Relaxed structures: Fm-3m BaF2(110) on F-43m SiGe(110)

3 cells of BaF2(110) on 4 of SiGe(110), with [1-1-2] along [1-10]; the film is strained by +3.8% and +3.8% in the plane and −3.4% along its normal. The learned potential PET-MAD placed the film on the substrate, for up to three pairs of terminations. DFT then relaxed up to 6 Å on each side of the interface, with the rest of the substrate held and the rest of the film rigid, and the same atoms of each slab alone.

The interface (27 Ba, 54 F, 48 Ge, 8 H and 48 Si atoms), relaxed in r2SCAN+rVV10:
185
Lattice="7.8213 0 0 0 11.061 0 0 0 56" pbc="T T F"
H 0.014 0.519 6.61
H 3.924 0.519 6.61
H 1.962 3.64 6.58
H 5.872 3.64 6.58
H 0.014 6.05 6.61
H 3.924 6.05 6.61
H 1.962 9.171 6.58
H 5.872 9.171 6.58
Si 0.007 1.399 7.817
Si 3.918 1.399 7.817
Ge 1.963 2.748 7.832
Ge 5.874 2.748 7.832
Si 0.007 6.929 7.817
Si 3.918 6.929 7.817
Ge 1.963 8.278 7.832
Ge 5.874 8.278 7.832
Ge 0.007 0.002 9.752
Ge 3.918 0.002 9.752
Si 1.961 4.153 9.752
Si 5.872 4.153 9.752
Ge 0.007 5.533 9.752
Ge 3.918 5.533 9.752
Si 1.961 9.684 9.752
Si 5.872 9.684 9.752
Si 0.003 1.384 11.705
Si 3.913 1.384 11.705
Ge 1.959 2.766 11.707
Ge 5.87 2.766 11.707
Si 0.003 6.914 11.705
Si 3.913 6.914 11.705
Ge 1.959 8.297 11.707
Ge 5.87 8.297 11.707
Ge 0 0 13.661
Ge 3.911 0 13.661
Si 1.955 4.148 13.661
Si 5.866 4.148 13.661
Ge 0 5.53 13.661
Ge 3.911 5.53 13.661
Si 1.955 9.678 13.661
Si 5.866 9.678 13.661
Si 0 1.383 15.616
Si 3.911 1.383 15.616
Ge 1.955 2.765 15.616
Ge 5.866 2.765 15.616
Si 0 6.913 15.616
Si 3.911 6.913 15.616
Ge 1.955 8.296 15.616
Ge 5.866 8.296 15.616
Ge 0 0 17.571
Ge 3.911 0 17.571
Si 1.955 4.148 17.571
Si 5.866 4.148 17.571
Ge 0 5.53 17.571
Ge 3.911 5.53 17.571
Si 1.955 9.678 17.571
Si 5.866 9.678 17.571
Si 0 1.383 19.527
Si 3.911 1.383 19.527
Ge 1.955 2.765 19.527
Ge 5.866 2.765 19.527
Si 0 6.913 19.527
Si 3.911 6.913 19.527
Ge 1.955 8.296 19.527
Ge 5.866 8.296 19.527
Ge 0 0 21.482
Ge 3.911 0 21.482
Si 1.955 4.148 21.482
Si 5.866 4.148 21.482
Ge 0 5.53 21.482
Ge 3.911 5.53 21.482
Si 1.955 9.678 21.482
Si 5.866 9.678 21.482
Si 0 1.383 23.437
Si 3.911 1.383 23.437
Ge 1.955 2.765 23.437
Ge 5.866 2.765 23.437
Si 0 6.913 23.437
Si 3.911 6.913 23.437
Ge 1.955 8.296 23.437
Ge 5.866 8.296 23.437
Ge 0.004 0.019 25.416
Ge 3.909 0.016 25.418
Si 1.957 4.155 25.389
Si 5.864 4.171 25.38
Ge 3.906 5.547 25.407
Ge 0.003 5.555 25.421
Si 1.958 9.684 25.39
Si 5.865 9.69 25.394
Ge 5.852 2.744 27.331
Si 3.933 1.338 27.429
Si 7.805 1.379 27.402
Ge 1.972 2.728 27.359
Si 0.023 6.94 27.391
Si 3.885 6.884 27.396
Ge 1.97 8.339 27.371
Ge 5.847 8.272 27.372
Si 5.851 4.55 28.842
Si 1.976 4.573 28.821
Si 5.833 10.103 28.87
Si 1.958 9.875 29.199
Ge 7.818 0.191 29.498
Ge 7.814 5.746 29.523
Ge 3.895 0.227 29.6
Ge 3.92 5.747 29.599
F 1.932 8.918 30.561
Ba 6.189 0.853 32.585
Ba 3.316 7.823 32.612
F 6.143 3.413 32.729
F 0.746 1.773 32.787
Ba 0.739 4.423 32.756
F 3.198 5.289 32.773
F 0.895 7.024 32.918
F 5.422 9.41 32.905
F 4.6 1.554 34.57
Ba 7.179 8.159 34.601
F 2.143 9.17 34.555
Ba 4.665 4.369 34.661
F 4.692 7.091 34.706
F 7.347 10.881 34.704
Ba 2.026 0.781 34.756
F 2.087 3.459 34.812
F 7.187 5.364 34.76
Ba 5.932 0.731 36.796
F 0.689 1.688 36.806
F 5.969 3.439 36.816
Ba 0.723 4.473 36.828
F 3.291 5.399 36.816
F 0.743 7.25 36.751
Ba 3.329 8.125 36.771
F 5.894 9.075 36.794
F 3.37 10.873 36.832
Ba 2.021 0.756 38.909
F 4.597 1.702 38.908
F 2.054 3.499 38.908
Ba 4.628 4.443 38.909
F 7.205 5.389 38.908
F 4.661 7.186 38.908
Ba 7.235 8.13 38.909
F 1.99 9.076 38.908
F 7.268 10.873 38.908
Ba 5.931 0.756 41.012
F 0.687 1.702 41.011
F 5.964 3.499 41.011
Ba 0.717 4.443 41.012
F 3.294 5.389 41.011
F 0.75 7.186 41.011
Ba 3.324 8.13 41.012
F 5.901 9.076 41.011
F 3.357 10.873 41.011
Ba 2.021 0.756 43.115
F 4.597 1.702 43.114
F 2.054 3.499 43.113
Ba 4.628 4.443 43.115
F 7.205 5.389 43.114
F 4.661 7.186 43.113
Ba 7.235 8.13 43.115
F 1.99 9.076 43.114
F 7.268 10.873 43.113
Ba 5.932 0.756 45.206
F 0.694 1.696 45.245
F 5.966 3.501 45.242
Ba 0.718 4.443 45.206
F 3.301 5.383 45.245
F 0.752 7.188 45.242
Ba 3.325 8.13 45.206
F 5.908 9.07 45.245
F 3.359 10.874 45.242
F 4.603 1.698 47.331
F 2.052 3.503 47.328
F 7.21 5.385 47.331
F 4.66 7.19 47.328
F 1.996 9.072 47.331
F 7.267 10.877 47.328
Ba 2.021 0.754 47.432
Ba 4.628 4.441 47.432
Ba 7.235 8.128 47.432
Ba 5.935 0.753 49.286
Ba 0.72 4.44 49.286
Ba 3.328 8.127 49.286
F 0.571 1.783 49.367
F 6.094 3.408 49.358
F 3.178 5.47 49.367
F 0.88 7.095 49.358
F 5.785 9.157 49.367
F 3.487 10.782 49.358

The strained slab of Fm-3m BaF2(110) alone (27 Ba and 54 F atoms), relaxed in r2SCAN+rVV10:
81
Lattice="7.8213 0 0 0 11.061 0 0 0 30.24" pbc="T T F"
Ba 5.937 0.772 6.846
F 0.582 1.792 6.777
F 6.082 3.436 6.779
Ba 0.723 4.46 6.845
F 3.189 5.481 6.776
F 0.867 7.121 6.779
Ba 3.33 8.146 6.845
F 5.798 9.167 6.776
F 3.475 10.809 6.78
Ba 2.024 0.773 8.719
Ba 4.632 4.459 8.718
Ba 7.238 8.146 8.719
F 4.604 1.715 8.807
F 2.054 3.518 8.807
F 7.211 5.402 8.807
F 4.66 7.205 8.807
F 1.997 9.087 8.807
F 7.267 10.892 8.808
Ba 5.932 0.771 10.936
F 0.69 1.716 10.9
F 5.969 3.515 10.902
Ba 0.719 4.457 10.936
F 3.297 5.403 10.9
F 0.754 7.202 10.902
Ba 3.325 8.144 10.936
F 5.904 9.09 10.9
F 3.361 10.889 10.901
Ba 2.023 0.772 13.021
F 4.599 1.718 13.02
F 2.056 3.515 13.02
Ba 4.63 4.459 13.021
F 7.207 5.405 13.02
F 4.663 7.202 13.02
Ba 7.237 8.146 13.021
F 1.992 9.092 13.02
F 7.27 10.889 13.02
Ba 5.933 0.772 15.124
F 0.689 1.718 15.123
F 5.966 3.515 15.123
Ba 0.719 4.459 15.124
F 3.296 5.405 15.123
F 0.752 7.202 15.123
Ba 3.326 8.146 15.124
F 5.903 9.092 15.123
F 3.359 10.889 15.123
Ba 2.023 0.772 17.227
F 4.599 1.718 17.226
F 2.056 3.515 17.226
Ba 4.63 4.459 17.227
F 7.207 5.405 17.226
F 4.663 7.202 17.226
Ba 7.237 8.146 17.227
F 1.992 9.092 17.226
F 7.27 10.889 17.226
Ba 5.934 0.772 19.318
Ba 0.72 4.459 19.318
Ba 3.327 8.146 19.318
F 0.696 1.712 19.357
F 5.968 3.516 19.354
F 3.303 5.399 19.357
F 0.754 7.203 19.354
F 5.91 9.086 19.357
F 3.361 10.89 19.354
F 4.605 1.714 21.443
F 2.054 3.519 21.441
F 7.212 5.401 21.443
F 4.662 7.206 21.441
F 1.998 9.088 21.443
F 7.269 10.893 21.441
Ba 2.023 0.77 21.544
Ba 4.63 4.457 21.544
Ba 7.237 8.144 21.544
Ba 5.937 0.769 23.398
Ba 0.722 4.456 23.398
Ba 3.329 8.143 23.398
F 0.573 1.799 23.479
F 6.096 3.424 23.471
F 3.18 5.486 23.479
F 0.882 7.111 23.471
F 5.787 9.173 23.479
F 3.489 10.798 23.471
